Relaxed point defects in AlIn4As4Sb (I-4)

Each is one defect in a periodic cell, named by the atoms that it adds and removes. Nearby atoms may have rearranged, and its site needn't be the most stable one. Unless it was free, the lattice is the bulk crystal's, which may come from another functional.

One interstitial Sb atom (Al5As20In20Sb6, charge +2, atomic moments summing to 0.5 μB), loosely relaxed in r2SCAN:
51
Lattice="0 9.6425 0 -9.6425 0 0 -4.8213 4.8213 15.2633" pbc="T T T"
In -7.569 3.768 0.114
In -2.074 5.84 0.113
Al -9.644 9.609 0.069
As -8.736 1.797 1.434
As -0.899 7.798 1.46
As -3.013 3.891 1.608
As -6.645 5.718 1.614
Sb -4.84 9.616 1.557
In -1.025 2.759 2.937
Al -4.829 4.801 3.025
In -8.624 6.841 2.968
In -6.872 1.004 3.139
In -2.79 8.603 3.133
As -5.734 3.001 4.456
Sb -9.656 4.798 4.535
As -3.941 6.614 4.455
As -7.824 8.718 4.649
As -1.844 10.541 4.63
In -3.797 2.078 5.985
In -5.868 7.529 5.988
Al -9.66 9.638 5.993
In -7.582 3.847 6.116
In -2.081 5.77 6.113
As -10.435 7.741 7.364
As -8.869 11.528 7.368
Sb -4.827 9.618 7.559
As -3.041 3.923 7.721
As -6.641 5.695 7.723
In -10.665 2.851 9.027
In -8.633 6.811 9.042
In -7.113 10.685 9.045
Al -4.844 4.807 9.145
In -12.139 8.626 9.069
As -3.932 6.698 10.585
As -5.726 12.559 10.581
Sb -9.648 4.824 10.689
Sb -4.824 9.551 10.652
As -11.329 10.597 10.741
As -7.885 8.683 10.751
Al -9.62 9.635 12.226
In -13.272 11.825 12.246
In -11.658 5.915 12.297
In -6.013 7.368 12.331
In -7.64 13.337 12.28
As -10.538 7.855 13.651
As -8.755 11.416 13.669
Sb -4.818 9.629 13.764
As -12.592 13.675 13.905
As -6.739 5.53 13.963
In -8.697 6.844 15.231
In -10.64 12.407 15.211

One interstitial Sb atom (Al5As20In20Sb6, charge -2, atomic moments summing to 0.5 μB), loosely relaxed in r2SCAN:
51
Lattice="0 9.6425 0 -9.6425 0 0 -4.8213 4.8213 15.2633" pbc="T T T"
In -1.93 5.907 0.034
In -7.545 3.798 0.137
As -8.773 1.842 1.442
As -0.85 7.891 1.428
As -3.045 4.057 1.481
As -6.605 5.736 1.647
Sb -4.934 9.682 1.622
In -1.145 2.863 2.856
In -8.611 6.835 2.98
Al -4.821 4.831 3.122
In -2.711 8.774 3.118
In -7.183 1.156 3.454
As -4.851 2.353 3.589
As -3.829 6.77 4.421
Sb -9.847 4.871 4.532
As -1.672 10.619 4.701
As -7.845 8.607 4.777
In -8.145 2.989 5.602
Sb -5.782 4.267 5.692
In -3.751 2.105 6.04
In -5.76 7.602 6.059
In -2.135 5.878 6.239
Al -9.656 9.538 6.168
As -10.639 7.82 7.61
Sb -4.791 9.722 7.639
As -8.858 11.29 7.71
As -2.94 3.933 7.831
As -6.62 5.828 7.835
In -8.606 7.005 9.083
Al -4.789 4.928 9.182
In -10.623 12.511 9.193
In -12.441 8.719 9.317
In -6.801 10.738 9.272
As -5.678 12.737 10.615
Sb -9.561 4.929 10.722
As -3.872 6.688 10.656
As -7.797 8.82 10.825
As -11.415 10.608 10.856
In -5.826 7.637 12.161
In -13.415 11.748 12.158
In -11.638 5.872 12.328
Al -9.607 9.682 12.256
In -7.549 13.517 12.317
As -8.658 11.493 13.617
As -10.511 7.86 13.663
Sb -4.726 9.667 13.736
As -6.592 5.767 13.877
As -12.576 13.581 13.862
In -8.636 6.831 15.231
In -10.539 12.427 15.209
Al -14.403 4.847 15.261

One interstitial As atom (Al5As21In20Sb5, charge +1), loosely relaxed in r2SCAN:
51
Lattice="0 9.6425 0 -9.6425 0 0 -4.8213 4.8213 15.2633" pbc="T T T"
In -2.055 5.828 0.03
Al -9.636 9.589 0.043
In -7.665 3.761 0.143
As -0.913 7.775 1.407
As -8.749 1.762 1.459
As -3 3.89 1.535
Sb -4.85 9.621 1.515
As -6.635 5.706 1.582
In -1.037 2.771 2.91
Al -4.799 4.78 2.942
In -8.634 6.817 2.904
In -2.812 8.569 3.06
In -6.878 10.601 3.141
As -5.725 3.014 4.383
As -3.831 6.516 4.383
Sb -9.666 4.81 4.536
As -1.885 10.529 4.536
As -7.861 8.66 4.618
In -5.781 7.477 5.82
In -3.753 2.175 5.875
Al -9.749 9.628 5.928
In -7.521 3.925 6.06
In -2.006 5.854 6.194
As -8.798 11.519 7.202
Sb -4.727 9.63 7.306
As -10.662 7.931 7.521
As -2.936 3.883 7.71
As -6.605 5.77 7.695
As -7.303 9.678 7.847
In -8.609 7.055 9
Al -4.796 4.799 9.08
In -10.556 12.373 9.082
In -12.553 8.653 9.281
In -6.799 10.56 10.167
Sb -9.588 4.878 10.597
As -3.938 6.583 10.58
As -5.644 12.763 10.736
As -11.438 10.531 10.779
As -7.937 8.471 11.182
In -13.359 11.683 12.2
In -11.661 5.793 12.252
In -5.768 7.442 12.278
In -7.66 13.499 12.346
Al -9.758 9.595 12.359
As -8.774 11.458 13.638
As -10.665 7.775 13.704
Sb -4.81 9.622 13.726
As -12.636 13.572 13.849
As -6.656 5.657 13.95
In -8.683 6.847 15.166
In -10.678 12.417 15.182

One interstitial As atom (Al5As21In20Sb5, charge +3), relaxed in r2SCAN:
51
Lattice="0 9.6425 0 -9.6425 0 0 -4.8213 4.8213 15.2633" pbc="T T T"
In -2.077 5.801 0.043
As -8.701 1.825 1.403
As -0.961 7.816 1.378
As -3.037 3.848 1.535
Sb -4.776 9.557 1.474
As -6.6 5.695 1.61
In -1.125 2.7 2.908
In -8.701 6.919 2.926
As -7.689 3.821 3.009
Al -4.719 4.772 3.043
In -2.777 8.562 3.135
In -6.827 10.435 3.092
As -5.761 2.957 4.48
As -3.913 6.594 4.476
Sb -9.728 4.8 4.587
As -1.819 10.491 4.64
As -7.858 8.659 4.698
In -5.857 7.533 6.003
In -3.703 1.934 6.12
Al -9.665 9.609 6.089
In -7.658 3.757 6.32
In -2.177 5.897 6.312
As -10.569 7.827 7.534
As -8.776 11.375 7.546
Sb -4.886 9.585 7.613
As -3.025 3.88 7.733
As -6.652 5.713 7.721
Al -4.863 4.781 9.146
In -8.658 6.828 9.06
In -10.669 12.376 9.08
In -12.46 8.605 9.234
In -6.893 10.624 9.248
As -3.951 6.601 10.537
As -5.767 12.622 10.558
Sb -9.653 4.78 10.654
As -7.847 8.687 10.736
As -11.485 10.513 10.751
In -3.849 11.635 12.048
In -5.863 7.56 12.063
Al -9.656 9.602 12.132
In -11.725 5.788 12.207
In -7.617 13.415 12.268
As -10.522 7.761 13.525
As -8.744 11.388 13.584
Sb -4.891 9.627 13.668
As -6.647 5.712 13.783
As -12.723 13.524 13.751
In -10.653 12.505 14.973
In -8.66 6.801 15.096
In -12.399 8.621 15.093
Al -4.88 14.397 15.174

One interstitial As atom (Al5As21In20Sb5, charge -1), loosely relaxed in r2SCAN:
51
Lattice="0 9.6425 0 -9.6425 0 0 -4.8213 4.8213 15.2633" pbc="T T T"
In -7.568 3.862 0.041
In -2.027 5.876 0.098
As -8.778 1.886 1.321
As -0.885 7.879 1.42
As -6.517 5.745 1.536
Sb -4.781 9.666 1.525
As -2.969 3.926 1.6
In -8.563 6.776 2.799
In -6.821 1.285 2.939
In -1.018 2.749 2.979
Al -4.711 4.926 3.034
In -2.731 8.673 3.175
As -5.646 3.199 4.445
Sb -9.601 4.76 4.533
As -3.744 6.643 4.491
As -1.813 10.577 4.707
As -8.14 7.756 5.133
As -7.345 10.091 5.257
In -3.834 2.074 6.015
In -5.727 7.339 6.068
Al -9.59 9.813 6.134
In -7.596 3.755 6.223
In -11.541 5.85 6.239
As -10.55 7.941 7.577
Sb -4.883 9.612 7.572
As -3.005 3.946 7.748
As -8.861 11.582 7.734
As -6.603 5.613 7.868
In -8.611 6.91 9.045
Al -4.778 4.8 9.245
In -12.465 8.694 9.244
In -6.878 10.695 9.237
In -10.729 12.542 9.243
As -3.898 6.666 10.618
As -5.68 12.627 10.634
Sb -9.633 4.933 10.754
As -7.812 8.76 10.782
As -11.464 10.571 10.838
In -5.831 7.622 12.121
Al -9.618 9.672 12.207
In -13.433 11.686 12.177
In -11.684 5.911 12.329
In -7.571 13.471 12.275
As -8.694 11.48 13.625
As -10.515 7.874 13.651
As -6.611 5.745 13.814
Sb -4.829 9.663 13.751
As -12.633 13.591 13.825
In -10.613 12.483 15.127
Al -14.448 4.844 15.229
In -8.595 6.88 15.168

One interstitial As atom (Al5As21In20Sb5, charge -3), loosely relaxed in r2SCAN:
51
Lattice="0 9.6425 0 -9.6425 0 0 -4.8213 4.8213 15.2633" pbc="T T T"
In -2.096 5.859 0.04
In -7.64 3.82 0.063
As -8.807 1.837 1.392
As -0.957 7.848 1.368
Sb -4.937 9.691 1.491
As -3.087 3.95 1.579
As -6.687 5.74 1.608
In -1.097 2.819 2.928
In -8.717 6.847 2.946
In -2.868 8.637 3.03
Al -4.903 4.799 3.077
In -6.952 1.103 3.154
As -3.903 6.656 4.408
As -5.653 2.943 4.507
As -1.726 10.462 4.512
Sb -9.703 4.81 4.605
As -7.811 8.68 4.602
In -5.889 7.453 5.992
Al -9.56 9.659 6.042
In -7.551 3.811 6.135
In -2.074 5.857 6.256
In -3.236 11.32 6.492
As -4.178 4.08 6.755
As -10.648 8 7.503
As -8.569 11.413 7.456
Sb -4.921 9.459 7.647
As -6.826 5.759 7.797
In -10.981 11.82 8.472
As -11.92 4.634 8.648
Al -4.831 4.795 9.045
In -8.827 6.908 9.079
In -12.542 8.549 9.332
In -6.839 10.642 9.252
Sb -9.719 4.707 10.587
As -5.746 12.678 10.564
As -4.043 6.57 10.669
As -7.908 8.756 10.786
As -11.468 10.525 10.778
In -5.894 7.673 12.133
In -13.44 11.734 12.064
In -7.64 3.92 12.249
In -11.642 5.838 12.245
Al -9.68 9.675 12.22
As -10.582 7.863 13.632
As -8.769 11.517 13.612
Sb -4.847 9.71 13.715
As -6.657 5.782 13.845
As -12.684 13.59 13.81
Al -4.853 4.839 15.23
In -8.679 6.875 15.164
In -10.716 12.434 15.162

One interstitial As atom (Al5As21In20Sb5, charge +2, atomic moments summing to 0.5 μB), loosely relaxed in r2SCAN:
51
Lattice="0 9.6425 0 -9.6425 0 0 -4.8213 4.8213 15.2633" pbc="T T T"
In -2.052 5.772 0.083
As -8.718 1.762 1.392
As -0.966 7.814 1.394
Sb -4.819 9.576 1.502
As -3.035 3.846 1.59
As -6.557 5.729 1.556
As -8.139 4.051 2.667
In -8.692 6.955 2.946
In -1.155 2.664 2.981
Al -4.79 4.748 3.06
In -2.802 8.573 3.145
In -6.838 10.567 3.127
As -5.748 2.962 4.483
As -3.948 6.593 4.466
Sb -9.742 4.819 4.7
As -7.83 8.7 4.695
As -1.843 10.465 4.703
In -3.829 1.996 6.026
In -5.852 7.551 6.03
Al -9.652 9.599 6.107
In -7.596 3.746 6.253
In -2.233 5.907 6.324
As -8.736 11.383 7.532
As -10.551 7.807 7.551
Sb -4.823 9.591 7.619
As -3.015 3.843 7.729
As -6.628 5.689 7.723
Al -4.828 4.772 9.145
In -8.632 6.795 9.061
In -10.646 12.361 9.052
In -6.857 10.6 9.225
In -12.432 8.601 9.251
As -3.925 6.592 10.55
As -5.747 12.609 10.554
Sb -9.635 4.748 10.656
As -7.833 8.678 10.726
As -11.452 10.514 10.763
In -5.854 7.549 12.061
Al -9.624 9.599 12.144
In -3.827 11.638 12.051
In -11.698 5.771 12.209
In -7.598 13.387 12.268
As -10.468 7.732 13.524
As -8.717 11.376 13.612
Sb -4.876 9.619 13.667
As -6.647 5.695 13.775
As -12.704 13.523 13.759
In -10.644 12.495 14.997
In -8.626 6.784 15.144
In -12.373 8.585 15.052
Al -4.881 14.387 15.172

One interstitial As atom (Al5As21In20Sb5, charge -2, atomic moments summing to 0.5 μB), loosely relaxed in r2SCAN:
51
Lattice="0 9.6425 0 -9.6425 0 0 -4.8213 4.8213 15.2633" pbc="T T T"
In -7.635 3.8 0.052
In -2.095 5.866 0.059
As -8.8 1.825 1.393
As -0.955 7.856 1.39
Sb -4.921 9.686 1.478
As -3.082 3.941 1.58
As -6.679 5.714 1.607
In -1.083 2.819 2.915
In -8.701 6.84 2.934
In -2.867 8.658 3.049
In -6.944 1.073 3.134
Al -4.892 4.782 3.079
As -3.904 6.661 4.399
As -5.645 2.904 4.501
As -1.706 10.483 4.548
Sb -9.672 4.797 4.588
As -7.801 8.672 4.601
In -5.864 7.485 5.993
Al -9.551 9.631 6.036
In -7.532 3.804 6.135
In -2.048 5.873 6.192
In -3.321 11.413 6.4
As -4.203 4.14 6.756
As -8.603 11.406 7.447
As -10.647 7.983 7.496
Sb -4.897 9.509 7.655
As -6.821 5.775 7.783
As -11.989 4.702 8.615
In -10.872 12.003 8.655
Al -4.888 4.79 9.074
In -8.832 6.892 9.071
In -12.538 8.535 9.318
In -6.866 10.634 9.262
Sb -9.693 4.67 10.587
As -5.761 12.659 10.576
As -4.052 6.575 10.664
As -7.919 8.736 10.779
As -11.494 10.501 10.775
In -5.903 7.676 12.139
In -13.456 11.719 12.08
In -11.66 5.8 12.229
Al -9.683 9.667 12.213
In -7.634 3.895 12.279
As -10.59 7.837 13.605
As -8.772 11.495 13.616
Sb -4.855 9.701 13.73
As -6.655 5.777 13.843
As -12.681 13.568 13.815
In -8.679 6.879 15.15
Al -4.852 4.83 15.231
In -10.709 12.413 15.171

In in place of one Al atom (Al4As20In21Sb5, charge -2), relaxed in r2SCAN:
50
Lattice="0 9.6425 0 -9.6425 0 0 -4.8213 4.8213 15.2633" pbc="T T T"
In -7.547 3.922 0.101
In -2.107 5.796 0.092
In -0.947 0.532 0.738
As -8.404 1.934 1.507
As -0.876 7.64 1.51
Sb -4.711 9.614 1.519
As -3.06 3.884 1.608
As -6.552 5.818 1.625
In -1.009 2.618 2.807
In -8.576 6.763 3.026
Al -4.804 4.839 3.054
In -6.677 1.01 3.181
In -2.709 8.533 3.183
As -5.67 3.044 4.543
Sb -9.702 4.716 4.556
As -3.941 6.61 4.551
As -7.813 8.733 4.665
As -1.782 10.529 4.704
In -3.752 2.043 6.039
In -5.87 7.59 6.054
Al -9.619 9.638 6.113
In -7.627 3.802 6.174
In -2.021 5.833 6.201
As -10.542 7.845 7.541
As -8.729 11.454 7.546
Sb -4.812 9.64 7.635
As -3.015 3.924 7.744
As -6.667 5.715 7.748
In -8.656 6.854 9.101
In -10.672 12.426 9.069
Al -4.838 4.826 9.164
In -6.845 10.689 9.23
In -12.413 8.631 9.263
As -3.898 6.623 10.577
As -5.705 12.65 10.598
Sb -9.728 4.828 10.689
As -7.854 8.785 10.732
As -11.475 10.576 10.78
In -5.841 7.658 12.043
Al -9.651 9.669 12.179
In -13.408 11.756 12.224
In -7.648 13.429 12.221
In -11.771 5.754 12.393
As -6.804 5.818 13.622
As -10.634 7.887 13.561
As -8.764 11.465 13.629
Sb -4.846 9.646 13.738
As -12.846 13.622 13.982
In -8.738 6.901 15.097
In -10.723 12.531 15.106

In in place of one Sb atom (Al5As20In21Sb4, charge +2, atomic moments summing to 1 μB), relaxed in r2SCAN:
50
Lattice="0 9.6425 0 -9.6425 0 0 -4.8213 4.8213 15.2633" pbc="T T T"
In -7.587 3.829 0.031
In -2.037 5.892 0.022
As -8.691 1.838 1.423
As -0.945 7.886 1.395
Sb -4.821 9.658 1.511
As -3.027 3.999 1.59
As -6.596 5.726 1.566
In -1.14 2.645 2.768
In -8.598 6.902 2.779
Al -4.836 4.842 3.066
In -2.777 8.681 3.132
In -6.861 10.62 3.143
As -5.746 3.004 4.463
As -3.931 6.674 4.465
As -7.868 8.658 4.647
In -9.599 4.962 4.698
As -1.8 10.634 4.699
In -3.85 2.041 6.037
In -5.868 7.594 6.031
Al -9.641 9.621 6.085
In -7.529 3.731 6.265
In -2.217 5.831 6.26
As -10.55 7.797 7.494
As -8.734 11.403 7.538
Sb -4.832 9.625 7.623
As -6.634 5.724 7.731
As -3.037 3.862 7.763
In -8.637 6.857 9.069
In -10.643 12.401 9.077
Al -4.828 4.817 9.188
In -12.438 8.598 9.237
In -6.839 10.659 9.264
As -3.912 6.626 10.596
As -5.738 12.658 10.603
Sb -9.645 4.814 10.67
As -7.837 8.73 10.75
As -11.452 10.528 10.755
In -5.846 7.619 12.097
In -13.441 11.686 12.099
Al -9.633 9.644 12.183
In -11.665 5.844 12.29
In -7.604 13.471 12.296
As -10.532 7.845 13.627
As -8.745 11.465 13.606
Sb -4.823 9.655 13.712
As -6.628 5.76 13.811
As -12.654 13.571 13.809
In -10.651 12.457 15.128
Al -4.825 4.857 15.226
In -8.62 6.864 15.155

In in place of one Sb atom (Al5As20In21Sb4, charge -2), loosely relaxed in r2SCAN:
50
Lattice="0 9.6425 0 -9.6425 0 0 -4.8213 4.8213 15.2633" pbc="T T T"
In -7.596 3.804 0.103
In -2.054 5.841 0.104
As -8.731 1.777 1.389
As -0.92 7.865 1.393
Sb -4.826 9.642 1.523
As -3.018 3.887 1.593
As -6.642 5.749 1.606
In -0.952 2.834 2.983
Al -4.825 4.82 3.024
In -8.711 6.803 3.001
In -6.86 1.054 3.148
In -2.792 8.589 3.152
As -5.697 3.033 4.494
As -3.957 6.615 4.495
In -9.657 4.811 4.563
As -7.864 8.763 4.634
As -1.793 10.529 4.63
In -3.76 2.054 5.981
In -5.89 7.612 5.984
In -7.654 3.892 6.128
In -1.983 5.792 6.13
Al -9.645 9.66 6.108
As -10.575 7.855 7.533
As -8.716 11.471 7.528
Sb -4.824 9.656 7.596
As -3.043 3.927 7.734
As -6.607 5.746 7.746
In -8.633 6.878 9.031
In -10.67 12.426 9.025
Al -4.824 4.83 9.17
In -12.429 8.647 9.226
In -6.872 10.655 9.216
As -3.906 6.645 10.592
As -5.739 12.653 10.586
Sb -9.644 4.826 10.659
As -7.836 8.733 10.766
As -11.452 10.568 10.767
In -5.846 7.608 12.112
In -13.458 11.673 12.109
Al -9.645 9.647 12.194
In -11.68 5.837 12.284
In -7.61 13.445 12.282
As -10.565 7.843 13.619
As -8.733 11.45 13.626
Sb -4.827 9.642 13.741
As -6.642 5.737 13.805
As -12.653 13.542 13.8
Al -4.825 4.819 15.223
In -8.646 6.866 15.162
In -10.659 12.414 15.172

In in place of one Sb atom (Al5As20In21Sb4, charge +3, atomic moments summing to 0.5 μB), relaxed in r2SCAN:
50
Lattice="0 9.6425 0 -9.6425 0 0 -4.8213 4.8213 15.2633" pbc="T T T"
In -7.577 3.838 0.034
In -2.044 5.887 0.02
As -8.689 1.836 1.402
As -0.956 7.903 1.365
Sb -4.825 9.66 1.519
As -3.036 3.995 1.59
As -6.592 5.737 1.574
In -1.146 2.615 2.735
In -8.602 6.951 2.735
Al -4.836 4.838 3.072
In -2.766 8.687 3.12
In -6.876 10.622 3.133
As -5.832 3.036 4.465
As -3.836 6.637 4.458
In -9.574 4.945 4.596
As -7.843 8.646 4.642
As -1.814 10.641 4.689
In -3.888 2.051 6.01
In -5.822 7.571 6.01
Al -9.636 9.618 6.061
In -7.553 3.705 6.368
In -2.224 5.875 6.387
As -10.526 7.818 7.512
Sb -4.828 9.622 7.601
As -8.752 11.371 7.559
As -6.636 5.734 7.727
As -3.037 3.835 7.756
In -8.62 6.869 9.099
In -10.651 12.388 9.101
Al -4.826 4.811 9.194
In -12.448 8.613 9.251
In -6.823 10.644 9.273
As -3.915 6.627 10.586
As -5.739 12.65 10.599
Sb -9.647 4.813 10.663
As -7.829 8.74 10.769
As -11.46 10.523 10.774
In -5.837 7.618 12.104
In -13.449 11.684 12.11
Al -9.631 9.647 12.196
In -11.66 5.851 12.286
In -7.606 13.465 12.293
As -10.532 7.845 13.63
As -8.752 11.472 13.614
Sb -4.824 9.653 13.722
As -6.636 5.758 13.797
As -12.654 13.577 13.797
In -10.658 12.469 15.125
Al -4.826 4.863 15.198
In -8.618 6.855 15.15

In in place of one Sb atom (Al5As20In21Sb4, charge +1, atomic moments summing to 1.6 μB), relaxed in r2SCAN:
50
Lattice="0 9.6425 0 -9.6425 0 0 -4.8213 4.8213 15.2633" pbc="T T T"
In -7.6 3.81 0.054
In -2.051 5.853 0.055
As -8.717 1.807 1.403
As -0.935 7.853 1.405
Sb -4.827 9.643 1.51
As -3.028 3.935 1.589
As -6.625 5.721 1.597
In -1.049 2.742 2.879
In -8.608 6.916 2.879
Al -4.823 4.827 3.047
In -6.867 1.006 3.121
In -2.784 8.649 3.127
As -5.743 3.013 4.462
As -3.911 6.642 4.466
In -9.645 4.822 4.574
As -7.841 8.717 4.663
As -1.811 10.579 4.665
In -3.821 2.042 6.012
In -5.843 7.599 6.016
Al -9.649 9.646 6.088
In -7.552 3.784 6.234
In -2.104 5.866 6.236
As -10.55 7.847 7.53
As -8.741 11.442 7.527
Sb -4.826 9.644 7.618
As -3.024 3.895 7.724
As -6.631 5.744 7.729
In -8.634 6.873 9.071
In -10.66 12.418 9.064
Al -4.821 4.825 9.166
In -12.44 8.625 9.248
In -6.852 10.665 9.245
As -3.914 6.631 10.589
As -5.737 12.663 10.585
Sb -9.649 4.824 10.668
As -7.836 8.742 10.761
As -11.454 10.551 10.764
In -5.845 7.609 12.107
In -13.454 11.683 12.101
Al -9.642 9.647 12.192
In -11.679 5.841 12.292
In -7.611 13.457 12.289
As -10.548 7.842 13.626
As -8.746 11.458 13.625
Sb -4.828 9.65 13.72
As -6.636 5.74 13.809
As -12.664 13.556 13.807
In -10.671 12.436 15.147
Al -4.83 4.83 15.231
In -8.63 6.854 15.153

In in place of one Sb atom (Al5As20In21Sb4, charge -1, atomic moments summing to 0.5 μB), relaxed in r2SCAN:
50
Lattice="0 9.6425 0 -9.6425 0 0 -4.8213 4.8213 15.2633" pbc="T T T"
In -7.589 3.796 0.095
In -2.06 5.858 0.086
As -8.752 1.81 1.423
As -0.907 7.854 1.407
Sb -4.834 9.649 1.529
As -3.06 3.897 1.551
As -6.606 5.751 1.57
In -1.05 2.869 2.946
In -8.642 6.782 2.946
Al -4.828 4.821 3.021
In -6.877 1.047 3.149
In -2.777 8.61 3.138
As -5.767 3.062 4.496
As -3.889 6.598 4.482
In -9.642 4.82 4.553
As -7.847 8.728 4.625
As -1.808 10.563 4.628
In -3.811 2.052 5.974
In -5.846 7.606 5.979
Al -9.642 9.654 6.073
In -7.65 3.933 6.229
In -2.02 5.744 6.223
As -10.557 7.838 7.506
As -8.722 11.461 7.511
Sb -4.822 9.651 7.598
As -3.054 3.874 7.759
As -6.584 5.781 7.772
In -10.659 12.399 9.045
In -8.629 6.893 9.053
Al -4.817 4.828 9.194
In -12.429 8.63 9.223
In -6.868 10.657 9.218
Sb -9.644 4.822 10.647
As -3.902 6.643 10.598
As -5.734 12.645 10.585
As -7.832 8.745 10.773
As -11.456 10.548 10.768
In -5.841 7.613 12.118
In -13.457 11.67 12.118
Al -9.646 9.647 12.2
In -11.675 5.83 12.28
In -7.607 13.45 12.271
As -10.565 7.834 13.613
As -8.734 11.463 13.615
Sb -4.825 9.642 13.749
As -6.636 5.731 13.802
As -12.658 13.552 13.806
In -8.651 6.843 15.137
Al -4.827 4.83 15.24
In -10.651 12.437 15.151

In in place of one As atom (Al5As19In21Sb5, charge +2), relaxed in r2SCAN:
50
Lattice="0 9.6425 0 -9.6425 0 0 -4.8213 4.8213 15.2633" pbc="T T T"
In -7.266 3.878 0.082
In -2.059 5.755 0.061
In -8.7 1.846 1.267
Sb -4.764 9.663 1.449
As -0.993 7.732 1.469
As -3.068 3.883 1.598
As -6.548 5.84 1.626
In -8.614 6.846 2.931
In -1.214 2.647 3.003
Al -4.804 4.861 3.062
In -2.822 8.591 3.185
In -6.56 10.64 3.3
As -5.697 3.094 4.546
Sb -9.624 4.742 4.471
As -3.902 6.615 4.524
As -7.832 8.751 4.611
As -1.853 10.476 4.742
In -5.844 7.585 6.023
In -3.8 2.044 6.077
Al -9.606 9.635 6.112
In -7.643 3.81 6.214
In -1.995 5.807 6.168
As -10.48 7.796 7.505
As -8.705 11.436 7.54
Sb -4.805 9.618 7.619
As -2.962 3.917 7.721
As -6.626 5.716 7.717
Al -4.795 4.812 9.138
In -8.586 6.851 9.084
In -10.629 12.401 9.059
In -12.373 8.604 9.197
In -6.81 10.669 9.231
As -3.878 6.633 10.545
As -5.673 12.644 10.597
Sb -9.657 4.82 10.671
As -7.764 8.746 10.736
As -11.427 10.54 10.748
In -5.754 7.66 12.065
Al -9.562 9.672 12.126
In -13.425 11.614 12.142
In -7.587 13.434 12.223
In -11.699 5.841 12.282
As -10.461 7.855 13.507
As -8.689 11.454 13.602
As -6.641 5.77 13.732
Sb -4.734 9.567 13.843
As -12.673 13.585 13.875
In -8.612 6.882 15.094
In -10.611 12.442 15.121
Al -5.078 14.191 15.128

In in place of one As atom (Al5As19In21Sb5, charge +4), relaxed in r2SCAN:
50
Lattice="0 9.6425 0 -9.6425 0 0 -4.8213 4.8213 15.2633" pbc="T T T"
In -2.072 5.837 0.088
In -7.584 1.223 0.596
As -0.989 7.836 1.471
Sb -4.838 9.647 1.493
As -3.049 3.918 1.593
As -6.614 5.772 1.672
In -8.654 6.88 2.92
Al -4.798 4.837 3.063
In -2.814 8.594 3.239
In -1.333 2.938 3.277
In -6.465 10.542 3.613
As -3.924 6.611 4.523
As -5.671 3.118 4.597
Sb -9.566 4.866 4.603
As -7.868 8.675 4.692
As -1.824 10.505 4.724
In -3.781 2.046 6.137
In -5.847 7.557 6.067
In -2.022 5.846 6.215
Al -9.616 9.655 6.151
In -7.609 3.801 6.291
As -10.531 7.834 7.527
Sb -4.836 9.618 7.642
As -8.723 11.446 7.56
As -2.977 3.938 7.748
As -6.645 5.728 7.764
Al -4.814 4.824 9.145
In -8.636 6.875 9.069
In -10.641 12.43 9.062
In -12.399 8.632 9.207
In -6.847 10.674 9.252
As -3.91 6.652 10.531
As -5.73 12.676 10.584
Sb -9.638 4.821 10.66
As -7.828 8.744 10.746
As -11.415 10.538 10.741
In -5.82 7.627 12.003
In -3.825 11.572 11.992
In -11.72 5.816 12.179
Al -9.607 9.664 12.163
In -7.62 13.447 12.248
As -10.505 7.777 13.565
As -8.715 11.451 13.618
As -6.66 5.797 13.739
Sb -4.878 9.628 13.728
As -12.65 13.516 13.805
Al -5.105 14.082 14.931
In -12.246 8.99 15.1
In -10.626 12.362 15.149
In -8.6 6.875 15.155

In in place of one As atom (Al5As19In21Sb5, charge -2), relaxed in r2SCAN:
50
Lattice="0 9.6425 0 -9.6425 0 0 -4.8213 4.8213 15.2633" pbc="T T T"
In -7.485 3.804 0.141
In -2.037 5.753 0.08
In -8.741 1.724 1.321
As -0.914 7.753 1.388
As -3.103 3.915 1.624
As -6.6 5.82 1.616
Sb -4.811 9.669 1.574
In -1.029 2.787 2.878
In -8.616 6.886 2.966
Al -4.84 4.876 3.059
In -2.724 8.66 3.106
In -6.897 1.096 3.199
As -5.642 3.041 4.533
As -3.854 6.653 4.483
Sb -9.638 4.813 4.564
As -7.771 8.709 4.707
As -1.774 10.57 4.685
In -3.743 2.038 6.034
In -5.812 7.552 6.017
Al -9.609 9.629 6.082
In -7.571 3.813 6.162
In -1.988 5.84 6.187
As -10.515 7.839 7.54
As -8.704 11.447 7.512
Sb -4.794 9.624 7.609
As -2.977 3.92 7.732
As -6.595 5.704 7.745
In -10.633 12.405 9.045
In -8.592 6.857 9.063
Al -4.791 4.807 9.162
In -12.404 8.594 9.226
In -6.833 10.642 9.204
As -5.724 12.642 10.549
As -3.891 6.615 10.595
Sb -9.654 4.818 10.653
As -11.409 10.511 10.728
As -7.771 8.724 10.755
In -3.802 11.605 12.039
In -5.801 7.59 12.158
Al -9.59 9.627 12.165
In -7.621 13.42 12.246
In -11.668 5.836 12.322
As -10.491 7.856 13.59
As -8.712 11.428 13.622
Sb -4.748 9.63 13.743
As -12.624 13.449 13.719
As -6.656 5.669 13.769
Al -4.827 14.308 15.132
In -8.622 6.832 15.173
In -10.608 12.472 15.171

In in place of one As atom (Al5As19In21Sb5, charge +3, atomic moments summing to 0.5 μB), relaxed in r2SCAN:
50
Lattice="0 9.6425 0 -9.6425 0 0 -4.8213 4.8213 15.2633" pbc="T T T"
In -2.059 5.77 0.065
In -8.694 1.779 1.252
As -0.992 7.769 1.457
Sb -4.841 9.659 1.453
As -3.035 3.877 1.601
As -6.57 5.792 1.646
In -8.623 6.874 2.922
In -1.204 2.785 3.131
Al -4.788 4.835 3.071
In -2.847 8.615 3.159
In -6.58 10.623 3.379
Sb -9.582 4.816 4.542
As -3.894 6.62 4.501
As -5.684 3.087 4.563
As -7.83 8.724 4.645
As -1.827 10.473 4.717
In -5.82 7.571 6.027
In -3.773 2.041 6.086
Al -9.601 9.634 6.125
In -2.015 5.833 6.189
In -7.608 3.813 6.252
As -10.484 7.805 7.519
As -8.7 11.438 7.539
Sb -4.795 9.612 7.621
As -2.956 3.922 7.726
As -6.607 5.728 7.735
Al -4.788 4.811 9.146
In -8.582 6.857 9.078
In -10.616 12.407 9.057
In -12.374 8.599 9.203
In -6.81 10.669 9.227
As -3.877 6.631 10.55
As -5.686 12.649 10.59
Sb -9.641 4.822 10.666
As -7.777 8.746 10.734
As -11.412 10.533 10.736
In -5.778 7.636 12.038
Al -9.573 9.663 12.139
In -13.416 11.608 12.075
In -7.594 13.421 12.234
In -11.692 5.828 12.259
As -10.462 7.821 13.525
As -8.7 11.446 13.614
As -6.645 5.777 13.741
Sb -4.784 9.592 13.779
As -12.65 13.542 13.822
Al -5.057 14.12 15.02
In -8.614 6.864 15.125
In -10.632 12.402 15.125
In -12.158 8.795 15.23
